Relaxed crystal structures

LiBaI3 (Cmcm), relaxed in r2SCAN:
{"group": "Cmcm", "cell": {"a": 4.716, "b": 14.508, "c": 10.847}, "sites": [["Li", "4a", 0, 0, 0], ["Ba", "4c", 0, 0.2535, 0.25], ["I", "4c", 0, 0.9317, 0.25], ["I", "8f", 0, 0.6387, 0.057]]}

NaBaI3 (Cmcm), relaxed in r2SCAN:
{"group": "Cmcm", "cell": {"a": 4.76, "b": 15.145, "c": 11.212}, "sites": [["Na", "4a", 0, 0, 0], ["Ba", "4c", 0, 0.2516, 0.25], ["I", "4c", 0, 0.9181, 0.25], ["I", "8f", 0, 0.6438, 0.0613]]}

LiBaI2Br (Cmcm), relaxed in r2SCAN:
{"group": "Cmcm", "cell": {"a": 4.623, "b": 14.244, "c": 10.58}, "sites": [["Li", "4a", 0, 0, 0], ["Ba", "4c", 0, 0.267, 0.25], ["Br", "4c", 0, 0.9282, 0.25], ["I", "8f", 0, 0.6358, 0.0598]]}

Li2BaSrI6 (Amm2), relaxed in r2SCAN:
{"group": "Amm2", "cell": {"a": 10.772, "b": 4.609, "c": 14.453}, "sites": [["Li", "4c", 0.2526, 0, 0], ["Ba", "2a", 0, 0, 0.2516], ["Sr", "2b", 0.5, 0, 0.7442], ["I", "2a", 0, 0, 0.9315], ["I", "2b", 0.5, 0, 0.0766], ["I", "4c", 0.1962, 0, 0.6373], ["I", "4c", 0.3139, 0, 0.3574]]}

Li2BaCaI6 (Amm2), relaxed in r2SCAN:
{"group": "Amm2", "cell": {"a": 10.782, "b": 4.503, "c": 14.355}, "sites": [["Li", "4c", 0.2548, 0, 0], ["Ba", "2a", 0, 0, 0.2493], ["Ca", "2b", 0.5, 0, 0.7442], ["I", "2a", 0, 0, 0.9313], ["I", "2b", 0.5, 0, 0.0854], ["I", "4c", 0.1981, 0, 0.6356], ["I", "4c", 0.3195, 0, 0.3542]]}

LiBaI3 (P21/m), relaxed in r2SCAN:
{"group": "P2_1/m", "cell": {"a": 9.397, "b": 4.74, "c": 8.779, "beta": 98.44}, "sites": [["Li", "2e", 0.3532, 0.25, 0.3503], ["Ba", "2e", 0.2261, 0.25, 0.8565], ["I", "2e", 0.952, 0.75, 0.7881], ["I", "2e", 0.3836, 0.75, 0.1249], ["I", "2e", 0.3314, 0.75, 0.5825]]}

LiBaI2Br (Cmcm), relaxed in r2SCAN:
{"group": "Cmcm", "cell": {"a": 4.513, "b": 15.24, "c": 10.702}, "sites": [["Li", "4c", 0, 0.514, 0.25], ["Ba", "4c", 0, 0.2609, 0.25], ["Br", "4c", 0, 0.922, 0.25], ["I", "8f", 0, 0.6412, 0.0631]]}

NaBaI3 (Cm), relaxed in r2SCAN:
{"group": "Cm", "cell": {"a": 12.475, "b": 4.589, "c": 8.493, "beta": 113.48}, "sites": [["Ba", "2a", 0, 0, 0], ["Na", "2a", 0.8706, 0, 0.4172], ["I", "2a", 0.7183, 0, 0.0172], ["I", "2a", 0.5286, 0, 0.3257], ["I", "2a", 0.3527, 0, 0.673]]}

LiAgBa2Br6 (C2/m), relaxed in BEEF-vdW:
{"group": "C2/m", "cell": {"a": 13.663, "b": 4.57, "c": 10.155, "beta": 88.89}, "sites": [["Li", "2a", 0, 0, 0], ["Ag", "2c", 0, 0, 0.5], ["Ba", "4i", 0.2531, 0, 0.2468], ["Br", "4i", 0.929, 0, 0.2391], ["Br", "4i", 0.638, 0, 0.0597], ["Br", "4i", 0.6438, 0, 0.4434]]}

Li2BaSrBr6 (Pm), relaxed in BEEF-vdW:
{"group": "Pm", "cell": {"a": 4.563, "b": 9.764, "c": 7.208, "beta": 108.01}, "sites": [["Li", "2c", 0, 0.253, 0], ["Ba", "1a", 0.0902, 0, 0.5175], ["Sr", "1b", 0.5671, 0.5, 0.4726], ["Br", "1a", 0.7771, 0, 0.875], ["Br", "1b", 0.9133, 0.5, 0.1433], ["Br", "2c", 0.1672, 0.3163, 0.7032], ["Br", "2c", 0.4718, 0.1949, 0.2878]]}

LiBaBr3 (Pnma), relaxed in r2SCAN:
{"group": "Pnma", "cell": {"a": 8.72, "b": 4.641, "c": 14.316}, "sites": [["Li", "4c", 0.1081, 0.25, 0.0655], ["Ba", "4c", 0.4191, 0.25, 0.836], ["Br", "4c", 0.2907, 0.25, 0.2078], ["Br", "4c", 0.1643, 0.25, 0.4848], ["Br", "4c", 0.0331, 0.25, 0.8885]]}

LiBaBr3 (P21/m), relaxed in r2SCAN:
{"group": "P2_1/m", "cell": {"a": 8.597, "b": 4.454, "c": 8.092, "beta": 99.15}, "sites": [["Li", "2e", 0.3551, 0.25, 0.3497], ["Ba", "2e", 0.2241, 0.25, 0.8503], ["Br", "2e", 0.9465, 0.75, 0.7871], ["Br", "2e", 0.3823, 0.75, 0.1239], ["Br", "2e", 0.3329, 0.75, 0.579]]}

LiBaCl3 (Ama2), relaxed in BEEF-vdW:
{"group": "Ama2", "cell": {"a": 9.347, "b": 12.821, "c": 4.552}, "sites": [["Li", "4a", 0, 0, 0.18], ["Ba", "4b", 0.25, 0.2577, -0.0163], ["Cl", "4b", 0.25, 0.9397, 0.0071], ["Cl", "8c", 0.0597, 0.6456, -0.0266]]}

LiBaBr3 (P21), relaxed in BEEF-vdW:
{"group": "P2_1", "cell": {"a": 8.317, "b": 4.844, "c": 8.37, "beta": 102.03}, "sites": [["Li", "2a", 0.3571, 0.41, 0.3466], ["Ba", "2a", 0.2166, 0.2103, 0.8441], ["Br", "2a", 0.9344, 0.7157, 0.7793], ["Br", "2a", 0.3741, 0.7033, 0.0991], ["Br", "2a", 0.3422, 0.7066, 0.5966]]}

LiBaBr2Cl (Cmcm), relaxed in r2SCAN:
{"group": "Cmcm", "cell": {"a": 4.368, "b": 13.066, "c": 9.81}, "sites": [["Li", "4a", 0, 0, 0], ["Ba", "4c", 0, 0.2637, 0.25], ["Cl", "4c", 0, 0.9331, 0.25], ["Br", "8f", 0, 0.6353, 0.0587]]}
